Relaxed point defects in AlIn7As8 (P213)

Each is one defect in a periodic cell, named by the atoms that it adds and removes. Nearby atoms may have rearranged, and its site needn't be the most stable one. Unless it was free, the lattice is the bulk crystal's, which may come from another functional.

One As vacancy (Al4As31In28, charge +3), relaxed in r2SCAN+rVV10:
63
Lattice="12.0524 0 0 0 12.0524 0 0 0 12.0524" pbc="T T T"
As 2.918 0.108 0.079
As 0.085 2.98 0.128
As 6.026 9.06 0.071
Al 1.521 1.516 1.509
In 4.491 4.503 1.494
In 10.552 4.574 1.501
In 1.497 7.514 1.542
In 7.572 7.476 1.509
In 4.448 10.6 1.492
In 7.266 1.821 1.756
In 10.878 10.25 1.823
As 2.932 2.934 2.937
As 0.104 0.116 2.974
As 9.098 3.046 3.043
As 6 6.03 3.013
As 3.027 9.037 3.007
As 6.03 12.014 3.021
As 11.963 6.109 3.096
As 9.076 8.929 3.136
In 4.48 1.5 4.533
In 10.566 1.492 4.549
In 1.497 4.523 4.494
In 7.541 4.577 4.533
Al 10.558 7.517 4.546
In 1.536 10.536 4.525
In 4.524 7.551 4.551
In 7.533 10.521 4.585
As 12.006 8.958 5.922
As 9.036 0.018 6.037
As 0.005 3.014 6.043
As 6.022 3.035 6.003
As 3.03 6.003 6.022
As 9.108 6.122 5.954
As 5.94 9.109 6.127
As 3.078 11.964 6.088
In 10.567 10.52 7.443
In 1.547 1.495 7.51
In 7.507 1.519 7.517
In 10.528 4.557 7.513
In 1.527 7.544 7.498
In 7.524 7.517 7.516
Al 4.484 10.536 7.506
In 4.551 4.532 7.556
As 5.874 12.034 8.917
As 3.019 3.02 9.033
As 0.027 6.022 9.032
As 9.105 9.024 9.014
As 3.102 9.099 8.955
As 0.009 12 9.013
As 8.919 3.11 9.103
As 6.132 5.949 9.11
In 7.219 10.265 10.207
In 10.823 1.811 10.288
In 10.517 7.447 10.542
In 4.555 7.527 10.513
In 1.588 10.559 10.54
In 4.475 1.497 10.556
In 1.535 4.52 10.557
Al 7.537 4.549 10.56
As 6.079 3.089 11.913
As 8.967 5.929 11.981
As 0.018 9.006 11.977
As 3.016 6.055 12.051

One As vacancy (Al4As31In28, charge -3), relaxed in r2SCAN+rVV10:
63
Lattice="12.0524 0 0 0 12.0524 0 0 0 12.0524" pbc="T T T"
As 12.015 2.775 0.021
As 2.959 0.102 0.092
As 11.929 9.188 0.107
In 7.816 0.921 1.168
In 10.351 11.116 1.341
In 4.604 4.486 1.409
Al 1.517 1.543 1.522
In 10.518 4.411 1.485
In 1.402 7.543 1.479
In 7.615 7.591 1.488
In 4.529 10.54 1.515
As 8.948 2.847 2.884
As 2.985 2.98 2.91
As 0.166 0.12 2.996
As 6.052 6.065 2.982
As 2.999 8.993 2.994
As 9.202 9.07 3.015
As 6.065 12.028 3.01
As 11.916 6.064 3.056
In 7.632 4.518 4.425
In 4.524 1.467 4.485
In 10.566 1.535 4.482
In 1.482 4.516 4.472
In 4.542 7.546 4.541
Al 10.531 7.552 4.48
In 1.514 10.527 4.512
In 7.535 10.477 4.539
As 11.979 8.946 5.93
As 9.055 0.008 6.032
As 6.042 3.059 5.964
As 3.02 6.004 6.029
As 9.112 6.12 5.958
As 12.039 3.04 6.066
As 3.081 11.96 6.081
As 5.94 9.093 6.158
In 1.533 1.474 7.517
In 7.499 1.54 7.545
In 1.502 7.536 7.531
In 10.54 10.478 7.538
Al 4.495 10.556 7.536
In 4.566 4.518 7.561
In 10.495 4.52 7.62
In 7.57 7.556 7.588
As 5.877 12.023 8.917
As 2.985 3.042 9.046
As 3.088 9.112 8.982
As 0.009 12.029 9.012
As 6.146 5.933 9.131
As 12.015 6.077 9.111
As 9.005 2.967 9.226
As 8.915 9.194 9.157
In 4.629 7.598 10.536
In 4.541 1.552 10.558
Al 7.535 4.45 10.566
In 1.429 4.465 10.608
In 10.478 7.638 10.59
In 1.506 10.546 10.585
In 7.718 11.169 10.687
In 10.257 0.903 10.75
As 6.22 2.961 12.03
As 8.978 5.924 11.971
As 3.008 6.066 12.04
As 6.183 9.208 11.994

One As vacancy (Al4As31In28, charge +1), relaxed in r2SCAN+rVV10:
63
Lattice="12.0524 0 0 0 12.0524 0 0 0 12.0524" pbc="T T T"
As 11.986 2.784 0.009
As 2.94 0.088 0.076
In 10.582 4.497 1.44
In 4.526 10.536 1.43
Al 1.479 1.511 1.462
In 4.485 4.507 1.459
In 1.499 7.502 1.524
In 7.546 7.53 1.452
In 7.277 1.794 1.712
In 10.778 10.343 1.674
As 2.908 2.935 2.898
As 0.098 0.094 2.956
As 9.086 3.045 3.038
As 6.003 6.046 2.975
As 3.035 9.041 2.977
As 6.021 12.014 3.018
As 11.95 6.085 3.059
As 9.083 8.945 3.099
In 4.453 1.497 4.514
In 10.547 1.464 4.539
In 1.486 4.519 4.48
In 7.556 4.611 4.52
Al 10.564 7.516 4.519
In 4.525 7.555 4.533
In 1.555 10.538 4.524
In 7.565 10.543 4.58
As 12.014 8.952 5.904
As 12.044 3.008 6.024
As 6.005 3.055 5.962
As 3.027 6.003 6.011
As 9.111 6.143 5.986
As 9.049 0.01 6.083
As 5.944 9.119 6.106
As 3.092 11.976 6.14
In 1.491 1.495 7.549
In 7.454 1.547 7.53
In 1.526 7.541 7.502
In 10.59 10.464 7.509
In 4.544 4.528 7.558
In 10.52 4.505 7.554
In 7.519 7.579 7.556
Al 4.555 10.541 7.561
As 3.013 3.009 9.04
As 0.017 6.013 9.037
As 3.102 9.117 8.954
As 6.021 11.954 8.998
As 11.985 0.002 9.056
As 8.943 3.041 9.131
As 6.133 5.953 9.105
As 9.008 9.112 9.087
In 4.513 1.441 10.497
Al 7.561 4.524 10.525
In 10.476 7.487 10.488
In 4.638 7.619 10.505
In 1.544 10.593 10.51
In 10.214 1.206 10.645
In 1.447 4.432 10.569
In 7.912 10.952 10.675
As 6.07 3.086 11.887
As 8.974 5.921 11.973
As 3.016 6.056 11.994
As 0.023 8.989 11.959
As 6.221 9.22 11.979

One As vacancy (Al4As31In28, charge -1), relaxed in r2SCAN+rVV10:
63
Lattice="12.0524 0 0 0 12.0524 0 0 0 12.0524" pbc="T T T"
As 11.97 2.796 0.047
As 2.948 0.097 0.083
In 7.916 1.516 1.19
Al 1.478 1.521 1.471
In 4.514 4.477 1.458
In 10.579 4.492 1.536
In 1.511 7.538 1.508
In 7.541 7.511 1.455
In 4.6 10.607 1.471
In 10.696 10.393 1.604
As 6.215 0.1 2.845
As 0.054 0.109 2.947
As 2.919 2.93 2.916
As 5.988 6.049 2.997
As 3.048 9.089 2.962
As 9.017 3.062 3.05
As 11.979 6.133 3.082
As 9.072 8.952 3.102
In 4.566 1.457 4.422
In 10.515 1.541 4.527
In 1.49 4.515 4.491
In 7.553 4.593 4.522
Al 10.565 7.537 4.541
In 4.512 7.581 4.526
In 1.533 10.553 4.51
In 7.513 10.595 4.521
As 11.997 8.998 5.933
As 6.006 3.042 5.978
As 3.021 6.022 6.018
As 9.129 6.109 5.983
As 9.044 0.012 6.066
As 0.008 3 6.056
As 5.936 9.147 6.095
As 3.106 11.994 6.096
In 7.508 7.534 7.485
In 1.503 7.551 7.511
In 1.476 1.435 7.583
In 7.458 1.526 7.554
In 4.525 4.509 7.555
In 10.507 4.459 7.602
In 10.604 10.544 7.563
Al 4.527 10.556 7.556
As 3.006 2.988 9.045
As 9.043 8.997 8.982
As 3.057 9.151 8.965
As 6.004 11.937 9.022
As 0.022 5.992 9.053
As 6.097 5.978 9.083
As 11.847 0.144 9.189
As 8.908 3.013 9.2
In 4.557 1.501 10.545
Al 7.476 4.52 10.535
In 10.472 7.454 10.509
In 4.587 7.618 10.507
In 1.482 10.666 10.497
In 1.446 4.404 10.594
In 7.955 10.775 10.575
In 9.906 1.159 10.995
As 6.107 3.078 11.972
As 8.967 5.888 11.986
As 3.009 6.046 12.014
As 0.007 9.003 11.954
As 6.197 9.188 11.977

One As vacancy (Al4As31In28, charge -2, atomic moments summing to 0.5 μB), relaxed in r2SCAN+rVV10:
63
Lattice="12.0524 0 0 0 12.0524 0 0 0 12.0524" pbc="T T T"
As 11.944 2.749 0.002
As 2.951 0.1 0.088
As 11.88 9.202 0.124
In 7.981 1.055 1.304
In 4.581 4.432 1.407
Al 1.456 1.499 1.492
In 10.53 4.444 1.494
In 1.416 7.575 1.481
In 7.576 7.567 1.483
In 4.574 10.578 1.489
In 10.201 10.912 1.52
As 2.923 2.943 2.885
As 6.109 0.015 2.986
As 0.092 0.084 2.972
As 9.008 2.937 2.983
As 6.008 6.046 2.966
As 3.036 9.029 2.964
As 11.941 6.082 3.055
As 9.11 8.972 3.119
In 4.501 1.464 4.455
In 10.59 1.544 4.526
In 1.492 4.52 4.469
In 7.582 4.551 4.452
In 4.527 7.549 4.53
Al 10.545 7.523 4.508
In 1.529 10.533 4.487
In 7.497 10.497 4.573
As 5.994 3.061 5.949
As 12.013 8.941 5.907
As 9.052 0.012 6.035
As 3.021 6.008 6.028
As 9.107 6.111 5.96
As 0.027 3.038 6.084
As 3.099 11.959 6.094
As 5.918 9.087 6.168
In 1.553 1.469 7.547
In 7.46 1.54 7.502
In 1.52 7.547 7.535
In 10.578 10.481 7.49
In 4.548 4.52 7.572
In 10.526 4.551 7.58
In 7.537 7.52 7.562
Al 4.509 10.547 7.574
As 12.019 -0.001 9.028
As 3.063 9.139 9.011
As 5.955 11.992 8.972
As 3.019 3.015 9.077
As 8.921 3.082 9.108
As 6.114 5.946 9.147
As 12.051 6.061 9.103
As 9.012 9.083 9.058
In 10.131 1.133 10.547
In 4.624 7.633 10.547
In 4.58 1.525 10.58
In 1.434 4.438 10.606
Al 7.514 4.478 10.582
In 10.515 7.591 10.597
In 1.462 10.568 10.607
In 7.942 11.029 10.55
As 6.267 2.928 12.049
As 8.975 5.926 11.977
As 3.009 6.06 12.044
As 6.252 9.263 11.973

One As vacancy (Al4As31In28, charge -4, atomic moments summing to 0.6 μB), relaxed in r2SCAN+rVV10:
63
Lattice="12.0524 0 0 0 12.0524 0 0 0 12.0524" pbc="T T T"
As 3.004 6.069 0.008
As 2.97 0.102 0.086
As 0.032 2.839 0.057
As 11.926 9.177 0.099
In 7.953 0.958 1.041
In 10.254 11.013 1.324
In 4.596 4.46 1.396
Al 1.532 1.536 1.532
In 10.538 4.433 1.509
In 7.588 7.542 1.504
In 1.407 7.562 1.482
In 4.552 10.546 1.514
As 6.143 0.014 2.929
As 0.137 0.081 2.942
As 8.954 2.861 2.879
As 2.998 2.957 2.927
As 6.036 6.02 3.002
As 3.005 9.012 3.001
As 9.181 8.994 3.049
As 11.932 6.089 3.08
In 7.653 4.506 4.446
In 4.56 1.419 4.462
In 10.579 1.533 4.451
In 1.492 4.508 4.472
In 4.543 7.545 4.536
Al 10.521 7.537 4.521
In 1.501 10.545 4.506
In 7.53 10.483 4.508
As 11.965 8.972 5.945
As 9.059 0.008 6.011
As 6.041 3.036 5.959
As 3.017 6.009 6.032
As 9.106 6.118 5.981
As 12.046 3.027 6.059
As 5.935 9.109 6.146
As 3.078 11.963 6.082
In 1.513 1.451 7.537
In 7.498 1.52 7.543
In 4.57 4.507 7.549
In 1.494 7.553 7.528
Al 4.491 10.564 7.538
In 10.5 4.523 7.602
In 7.568 7.575 7.582
In 10.542 10.521 7.568
As 5.917 11.973 8.935
As 2.992 3.032 9.036
As 3.064 9.134 8.986
As 11.982 0.06 9.087
As 6.122 5.958 9.114
As 12.029 6.067 9.103
As 8.977 3.021 9.174
As 8.926 9.182 9.152
In 4.564 1.538 10.535
Al 7.513 4.473 10.54
In 4.583 7.585 10.536
In 1.466 4.48 10.609
In 10.483 7.622 10.583
In 1.469 10.583 10.58
In 7.747 11.072 10.766
In 10.186 1.086 10.868
As 6.222 2.97 12.008
As 8.98 5.914 11.966
As 6.141 9.132 12.006

One Al vacancy (Al3As32In28, charge -3), loosely relaxed in r2SCAN+rVV10:
63
Lattice="12.0524 0 0 0 12.0524 0 0 0 12.0524" pbc="T T T"
As 3.005 6.019 0.003
As 9.063 12.032 -0.001
As 5.994 9.08 0.051
As 0.244 2.774 0.201
As 2.704 0.343 0.317
In 10.642 4.436 1.39
In 4.386 10.691 1.432
In 7.542 1.53 1.472
In 1.48 7.53 1.532
In 7.562 7.511 1.5
In 4.467 4.425 1.559
In 10.64 10.595 1.614
As 0.277 0.176 2.77
As 2.83 2.76 2.763
As 6.032 0.003 3.005
As 9.098 2.993 2.995
As 6.018 6.022 3.019
As 3.021 9.057 3.014
As 11.963 6.063 3.075
As 9.122 8.953 3.091
In 10.672 1.382 4.404
In 1.594 4.43 4.394
In 4.445 1.562 4.455
In 7.591 4.516 4.488
Al 10.559 7.511 4.504
In 4.527 7.563 4.542
In 7.53 10.522 4.533
In 1.432 10.595 4.458
As 9.116 6.107 5.947
As 11.981 8.957 5.927
As 9.054 0.023 6.019
As 0.02 2.988 5.994
As 6.039 3.019 6.005
As 3.022 5.998 6.015
As 5.943 9.123 6.141
As 3.087 11.956 6.069
In 1.538 1.475 7.525
In 10.55 4.511 7.512
In 7.538 7.526 7.525
In 1.526 7.563 7.505
In 10.567 10.529 7.508
Al 4.496 10.563 7.547
In 7.503 1.497 7.567
In 4.548 4.508 7.561
As 0.023 6.025 9.036
As 3.063 9.148 8.992
As 9.03 9.05 9.043
As 5.898 12.001 8.999
As 12.034 0.005 9.055
As 3.015 3.017 9.059
As 8.954 3.099 9.116
As 6.114 5.964 9.114
Al 7.522 4.518 10.547
In 4.528 7.547 10.537
In 10.53 7.509 10.544
In 7.495 10.563 10.54
In 10.601 1.618 10.625
In 1.424 4.438 10.627
In 4.416 1.438 10.66
In 1.605 10.682 10.659
As 6.087 3.085 11.954
As 8.976 5.925 11.975
As 12.05 9.049 12.033

One In vacancy (Al4As32In27, charge -3), loosely relaxed in r2SCAN+rVV10:
63
Lattice="12.0524 0 0 0 12.0524 0 0 0 12.0524" pbc="T T T"
As 0.094 2.917 0.045
As 6.013 9.053 0.031
As 2.928 0.111 0.062
Al 1.5 1.512 1.521
In 7.53 1.519 1.474
In 4.498 4.468 1.491
In 10.579 4.49 1.474
In 1.483 7.53 1.532
In 7.565 7.5 1.502
In 4.472 10.599 1.512
In 10.589 10.554 1.538
As 5.998 0.041 3.046
As 0.096 0.075 2.975
As 2.924 2.93 2.971
As 9.057 3.002 3.014
As 5.994 6.035 3.021
As 2.978 9.078 3.049
As 11.945 6.099 3.092
As 9.101 8.976 3.091
In 7.554 4.537 4.514
Al 10.536 7.548 4.521
In 10.656 1.587 4.589
In 1.386 4.441 4.582
In 4.5 7.567 4.565
In 7.517 10.545 4.557
In 4.37 1.405 4.664
In 1.577 10.655 4.659
As 11.967 8.988 5.931
As 9.064 0.02 6.034
As 6.004 3.031 6.009
As 3.02 5.982 6.03
As 9.116 6.11 5.951
As 5.902 9.156 6.149
As 0.227 2.783 6.243
As 2.809 0.164 6.411
In 10.615 4.439 7.424
In 7.519 7.537 7.516
In 1.501 7.55 7.498
Al 4.404 10.647 7.503
In 7.505 1.517 7.556
In 4.461 4.428 7.646
In 10.642 10.606 7.588
As 0.25 0.201 8.76
As 2.818 2.74 8.767
As 0.033 5.975 9.03
As 9.053 9.044 9.028
As 3.078 9.122 8.97
As 5.915 11.983 8.978
As 8.999 3.081 9.11
As 6.116 5.935 9.1
In 10.658 1.407 10.441
In 1.628 4.366 10.448
In 4.436 1.591 10.462
Al 7.552 4.501 10.524
In 4.537 7.531 10.511
In 10.55 7.481 10.516
In 7.5 10.546 10.512
In 1.449 10.658 10.456
As 6.095 3.08 11.942
As 8.981 5.922 11.968
As 2.99 6.015 12.031
As 0.006 9.041 12.017
As 9.054 12.041 12.03

One In vacancy (Al4As32In27, charge -2, atomic moments summing to 0.6 μB), relaxed in r2SCAN+rVV10:
63
Lattice="12.0524 0 0 0 12.0524 0 0 0 12.0524" pbc="T T T"
As 0.098 2.926 0.038
As 6.016 9.055 0.025
As 2.928 0.129 0.054
Al 1.491 1.518 1.518
In 7.534 1.516 1.474
In 4.499 4.466 1.49
In 10.591 4.484 1.483
In 1.489 7.525 1.531
In 7.565 7.498 1.504
In 4.474 10.596 1.503
In 10.597 10.559 1.539
As 6.003 0.033 3.031
As 0.116 0.065 2.979
As 2.938 2.908 2.974
As 9.058 3.004 3.019
As 5.991 6.026 3.024
As 2.98 9.069 3.036
As 11.954 6.086 3.11
As 9.111 8.97 3.086
In 7.55 4.53 4.524
Al 10.545 7.548 4.531
In 7.505 10.525 4.543
In 10.628 1.528 4.57
In 1.464 4.447 4.577
In 4.505 7.567 4.56
In 4.39 1.387 4.662
In 1.6 10.642 4.654
As 9.113 6.111 5.95
As 11.976 8.992 5.924
As 9.038 0.002 6.029
As 5.992 3.03 6.015
As 3.034 5.986 6.049
As 5.909 9.142 6.147
As 0.124 2.846 6.207
As 2.832 0.138 6.383
In 10.569 4.476 7.485
In 7.523 7.539 7.517
In 1.492 7.552 7.498
Al 4.418 10.64 7.481
In 7.497 1.515 7.555
In 10.621 10.59 7.563
In 4.474 4.427 7.668
As 0.186 0.19 8.778
As 2.803 2.758 8.767
As 0.038 5.982 9.046
As 9.05 9.047 9.033
As 3.087 9.122 8.953
As 5.906 11.981 8.971
As 8.97 3.087 9.126
As 6.123 5.942 9.107
In 4.44 1.599 10.448
In 1.5 10.659 10.45
In 10.635 1.442 10.455
In 1.64 4.375 10.453
Al 7.544 4.514 10.547
In 4.537 7.531 10.512
In 10.554 7.492 10.52
In 7.501 10.557 10.511
As 6.09 3.075 11.944
As 8.995 5.925 11.978
As 2.99 6.018 12.035
As 0.014 9.059 12.008
As 9.059 12.041 12.032

One interstitial As atom (Al4As33In28, charge +1), relaxed in r2SCAN+rVV10:
65
Lattice="12.0524 0 0 0 12.0524 0 0 0 12.0524" pbc="T T T"
As 2.924 6.061 0.004
As 12.024 9.047 0.002
As 6.022 9.13 0.039
As 2.908 0.138 0.104
As 0.091 2.943 0.081
As 5.188 6.869 0.841
Al 1.46 1.508 1.541
In 7.539 1.488 1.47
In 4.427 4.239 1.528
In 10.597 4.518 1.5
In 4.459 10.627 1.524
In 10.574 10.578 1.543
In 1.428 7.549 1.566
In 7.815 7.55 1.6
As 6.025 0.027 3.023
As 0.086 0.066 2.97
As 9.092 2.963 2.959
As 3.02 9.032 3.007
As 2.818 2.899 3.059
As 5.99 6.025 3.104
As 11.915 6.129 3.117
As 9.153 9.082 3.21
In 10.579 1.492 4.526
In 7.652 4.464 4.503
In 1.522 10.53 4.505
In 4.484 1.477 4.554
In 1.414 4.571 4.565
In 4.503 7.59 4.599
Al 10.545 7.565 4.567
In 7.479 10.589 4.612
As 9.108 6.106 5.937
As 11.986 8.995 5.94
As 6.051 3.023 5.989
As 9.026 0.064 6.076
As 12.002 3.025 6.093
As 3.004 6.025 6.056
As 3.058 11.965 6.095
As 5.923 9.141 6.165
In 1.5 1.472 7.52
In 4.558 4.511 7.516
In 7.534 7.525 7.484
In 1.474 7.568 7.505
Al 4.486 10.59 7.536
In 10.56 10.551 7.499
In 7.503 1.56 7.615
In 10.464 4.549 7.589
As 2.968 9.234 8.928
As 3.067 2.96 8.991
As 9.089 8.985 8.988
As 5.945 11.962 8.972
As 11.987 0.049 9.054
As 0.037 6.002 9.051
As 6.11 5.966 9.056
As 8.873 3.178 9.207
In 4.499 7.622 10.265
In 7.587 10.528 10.43
In 4.527 1.457 10.546
In 1.523 4.402 10.492
In 10.563 7.495 10.539
In 10.49 1.587 10.578
Al 7.429 4.622 10.65
In 1.46 10.638 10.6
As 6.085 3.03 11.971
As 9.024 5.941 11.994
As 9.028 12.014 12.03

One interstitial As atom (Al4As33In28, charge -1), loosely relaxed in r2SCAN+rVV10:
65
Lattice="12.0524 0 0 0 12.0524 0 0 0 12.0524" pbc="T T T"
As 12.029 9.017 0
As 2.869 0.13 0.076
As 5.971 9.045 0.107
As 11.16 1.995 0.581
As 0.879 3.888 0.62
Al 1.391 1.531 1.474
In 7.573 1.519 1.463
In 4.432 4.443 1.487
In 10.494 4.586 1.495
In 1.445 7.475 1.545
In 4.416 10.62 1.542
In 10.564 10.571 1.543
In 7.534 7.479 1.558
As 6.033 0.015 3
As 2.929 2.84 2.992
As 5.954 5.984 3.026
As 2.972 9.02 3.022
As 0.14 12.05 3.024
As 8.987 3.06 3.056
As 9.097 8.97 3.1
As 11.873 6.167 3.171
In 1.453 4.511 4.446
In 10.551 1.478 4.453
In 4.504 7.552 4.54
In 7.484 10.506 4.529
In 4.504 1.466 4.564
In 7.483 4.517 4.559
Al 10.5 7.58 4.577
In 1.478 10.475 4.598
As 9.035 6.138 5.932
As 8.999 0.018 6.006
As 12.024 2.994 6.013
As 2.986 5.999 6.007
As 11.94 8.949 5.997
As 5.992 2.996 6.063
As 5.919 9.099 6.139
As 3.111 11.892 6.099
In 1.532 1.443 7.434
In 4.519 4.535 7.545
In 10.466 4.543 7.452
In 7.495 7.514 7.546
In 1.504 7.551 7.505
In 10.474 10.506 7.481
In 7.464 1.47 7.567
Al 4.496 10.519 7.571
As 0.01 11.98 8.925
As 3.019 2.952 8.969
As 11.991 6.05 8.969
As 8.99 9.035 9.049
As 3.074 9.096 8.986
As 5.903 11.943 9
As 8.893 3.118 9.051
As 6.082 5.946 9.119
In 10.454 1.421 10.293
In 1.55 4.566 10.341
Al 7.486 4.502 10.547
In 10.501 7.513 10.547
In 4.5 1.493 10.563
In 4.567 7.57 10.555
In 7.417 10.469 10.567
In 1.503 10.553 10.558
As 8.919 5.942 11.949
As 6.078 3.067 11.971
As 3.027 6.073 12.02
As 8.976 11.957 12.003

One interstitial As atom (Al4As33In28, charge -3), relaxed in r2SCAN+rVV10:
65
Lattice="12.0524 0 0 0 12.0524 0 0 0 12.0524" pbc="T T T"
As 6.034 9.101 0.007
As 2.957 0.155 0.08
As 0.026 9.056 0.104
As 12.027 2.846 0.168
In 4.016 3.859 0.99
As 4.254 6.385 1.215
In 7.592 1.513 1.519
In 10.544 4.579 1.486
In 1.694 7.374 1.495
In 4.482 10.6 1.512
In 10.59 10.611 1.509
Al 1.487 1.498 1.584
In 7.607 7.618 1.553
As 6.064 0.006 3.035
As 0.064 0.084 2.992
As 9.038 3.07 3.028
As 6.02 6.177 3.027
As 2.906 2.813 3.114
As 12.01 6.112 3.081
As 2.976 9.135 3.064
As 9.178 9.057 3.106
In 10.601 1.59 4.511
In 7.501 4.599 4.491
Al 10.578 7.574 4.494
In 4.527 1.437 4.613
In 1.528 4.553 4.552
In 4.581 7.703 4.573
In 7.564 10.548 4.581
In 1.487 10.595 4.558
As 9.077 6.166 5.886
As 11.98 9 5.944
As 9.071 0.088 6.037
As 6.027 3.063 6.032
As 3.046 6.128 6.036
As 12.02 3.092 6.099
As 3.07 11.963 6.149
As 5.975 9.198 6.202
In 1.481 1.492 7.513
In 10.546 10.551 7.513
In 7.545 1.589 7.571
In 4.522 4.582 7.563
In 10.523 4.749 7.57
In 1.5 7.641 7.58
In 7.546 7.555 7.551
Al 4.49 10.594 7.58
As 6.017 11.968 8.911
As 3.046 2.954 8.965
As 3.172 9.153 9.013
As 8.995 3.17 9.106
As 6.147 5.948 9.135
As 0.165 6.006 9.121
As 9.056 9.065 9.059
As 12.05 12.042 9.066
In 4.606 1.462 10.466
In 10.516 1.549 10.532
In 10.637 7.555 10.513
In 7.512 10.568 10.539
Al 7.567 4.536 10.59
In 1.556 10.535 10.607
In 4.523 7.371 10.673
As 2.027 6.527 11
In 2.056 3.977 11.145
As 6.224 2.976 11.922
As 9.042 0.004 12.031
As 8.991 6.024 11.97

One interstitial As atom (Al4As33In28, charge +2, atomic moments summing to 0.5 μB), loosely relaxed in r2SCAN+rVV10:
65
Lattice="12.0524 0 0 0 12.0524 0 0 0 12.0524" pbc="T T T"
As 6.056 9.11 0.006
As 9.032 12.037 0.016
As 2.91 0.128 0.086
As 0.061 2.936 0.112
As 4.811 7.242 1.217
Al 1.479 1.505 1.535
In 7.527 1.522 1.485
In 4.483 4.286 1.49
In 10.565 4.529 1.517
In 7.766 7.515 1.544
In 10.583 10.561 1.545
In 4.471 10.658 1.526
In 1.394 7.55 1.556
As 6.048 0.023 3.028
As 0.086 0.073 2.959
As 2.872 2.907 3.005
As 9.067 2.987 2.989
As 3.008 9.043 3.017
As 6.022 5.995 3.085
As 11.924 6.11 3.117
As 9.145 9.029 3.156
In 4.483 1.469 4.537
In 10.576 1.489 4.519
In 1.449 4.539 4.525
Al 10.546 7.558 4.548
In 1.496 10.554 4.531
In 7.676 4.443 4.609
In 4.501 7.58 4.632
In 7.512 10.549 4.577
As 11.978 8.982 5.941
As 9.035 0.032 6.05
As 6.013 3.02 6.012
As 9.115 6.135 5.966
As 12.03 3.015 6.061
As 3 6.004 6.051
As 3.069 11.965 6.101
As 5.941 9.141 6.155
In 1.509 1.474 7.518
In 7.524 7.542 7.515
In 1.49 7.569 7.497
In 10.564 10.544 7.503
Al 4.493 10.571 7.532
In 7.509 1.528 7.571
In 4.543 4.524 7.55
In 10.508 4.542 7.557
As 3.023 9.18 8.935
As 12.02 0.022 9.045
As 3.038 2.986 9.016
As 0.014 6.04 9.048
As 9.063 9.016 9.012
As 5.915 11.99 8.964
As 8.94 3.11 9.139
As 6.144 5.935 9.081
In 4.537 7.569 10.314
In 7.608 10.635 10.405
In 1.417 4.377 10.471
In 4.511 1.487 10.556
In 10.522 1.544 10.571
Al 7.521 4.531 10.559
In 10.528 7.511 10.55
In 1.503 10.601 10.568
As 6.117 3.053 11.936
As 8.999 5.909 11.962
As 2.942 6.03 12.023
As 12.028 9.051 12.032

One interstitial As atom (Al4As33In28, charge -2, atomic moments summing to 0.5 μB), loosely relaxed in r2SCAN+rVV10:
65
Lattice="12.0524 0 0 0 12.0524 0 0 0 12.0524" pbc="T T T"
As 6.074 9.111 0.022
As 2.949 0.131 0.088
As 0.003 9.068 0.089
As 0.021 2.851 0.191
In 4.045 3.984 0.987
As 4.162 6.496 1.153
In 7.56 1.54 1.533
In 10.546 4.563 1.503
In 4.491 10.587 1.516
In 10.552 10.604 1.514
Al 1.466 1.429 1.6
In 1.612 7.465 1.579
In 7.58 7.555 1.574
As 0.051 0.04 3.017
As 6.067 -0.001 3.03
As 2.888 2.824 3.033
As 9.036 3.067 3.045
As 5.977 6.059 2.987
As 11.985 6.112 3.103
As 9.156 9.025 3.105
As 3 9.145 3.104
In 10.589 1.564 4.515
In 1.53 4.548 4.529
In 7.534 4.625 4.527
Al 10.579 7.589 4.52
In 4.542 1.478 4.561
In 4.61 7.639 4.552
In 7.568 10.541 4.579
In 1.507 10.595 4.606
As 9.1 6.184 5.929
As 9.074 0.064 6.048
As 6.048 3.06 6.03
As 3.057 6.089 6.03
As 12.006 8.979 5.981
As 12.034 3.076 6.075
As 3.092 12.021 6.135
As 5.973 9.177 6.179
In 1.479 1.497 7.524
In 10.556 10.536 7.525
Al 4.503 10.608 7.538
In 7.543 1.566 7.574
In 4.539 4.562 7.563
In 10.527 4.697 7.554
In 1.527 7.576 7.592
In 7.547 7.575 7.567
As 6.028 11.938 8.919
As 3.074 2.932 8.987
As 3.162 9.179 8.97
As 8.987 3.161 9.108
As 0.163 5.932 9.129
As 6.146 5.949 9.129
As 9.086 9.045 9.083
As 12.05 12.047 9.066
In 4.602 1.409 10.476
In 10.545 1.571 10.534
In 10.646 7.496 10.531
Al 7.559 4.535 10.582
In 4.575 7.472 10.601
In 1.551 10.535 10.591
In 7.563 10.577 10.557
In 1.892 4.126 10.959
As 2.077 6.654 11.075
As 6.178 2.979 11.901
As 9.049 0.06 12.049
As 8.988 5.991 11.982

One interstitial In atom (Al4As32In29, charge +3), relaxed in r2SCAN+rVV10:
65
Lattice="12.0524 0 0 0 12.0524 0 0 0 12.0524" pbc="T T T"
As 6.058 9.077 0.012
As 9.027 12.031 0.01
As 2.898 0.138 0.055
As 0.064 2.926 0.106
Al 1.493 1.515 1.525
In 7.529 1.524 1.47
In 4.506 4.309 1.463
In 10.565 4.524 1.492
In 1.298 7.535 1.531
In 4.52 7.524 1.514
In 7.742 7.488 1.524
In 10.562 10.549 1.534
In 4.491 10.753 1.506
As 0.081 0.073 2.934
As 6.073 0.033 3.044
As 2.901 2.915 2.972
As 9.067 2.99 2.97
As 2.985 9.068 3.04
As 6.021 5.987 3.058
As 11.915 6.083 3.126
As 9.137 8.998 3.126
In 4.494 1.49 4.523
In 10.573 1.499 4.513
In 1.463 4.51 4.503
Al 10.535 7.548 4.534
In 7.69 4.432 4.607
In 7.544 10.533 4.561
In 1.407 10.642 4.623
In 4.521 7.56 4.73
As 9.045 0.026 6.036
As 6.018 3.021 6.01
As 9.124 6.128 5.963
As 11.974 8.955 5.95
As 12.043 3.009 6.051
As 2.981 5.978 6.058
As 3.095 11.973 6.104
As 5.973 9.154 6.164
In 1.514 1.482 7.525
In 10.526 4.538 7.549
In 7.529 7.518 7.514
In 1.504 7.557 7.518
In 10.551 10.538 7.508
Al 4.503 10.559 7.543
In 7.514 1.517 7.558
In 4.558 4.524 7.55
As 3.054 9.152 8.942
As 12.025 0.012 9.032
As 3.058 2.985 9.017
As 9.061 8.994 9.014
As 5.924 11.983 8.958
As 8.964 3.089 9.116
As 6.156 5.922 9.082
As 0.023 6.032 9.053
In 4.561 7.548 10.339
In 7.614 10.623 10.397
In 4.535 1.485 10.549
In 1.425 4.36 10.467
Al 7.547 4.505 10.531
In 10.529 7.493 10.549
In 1.52 10.591 10.532
In 10.53 1.526 10.565
As 6.132 3.053 11.921
As 8.998 5.895 11.948
As 2.972 6.035 12.016
As 12.018 9.073 12.002
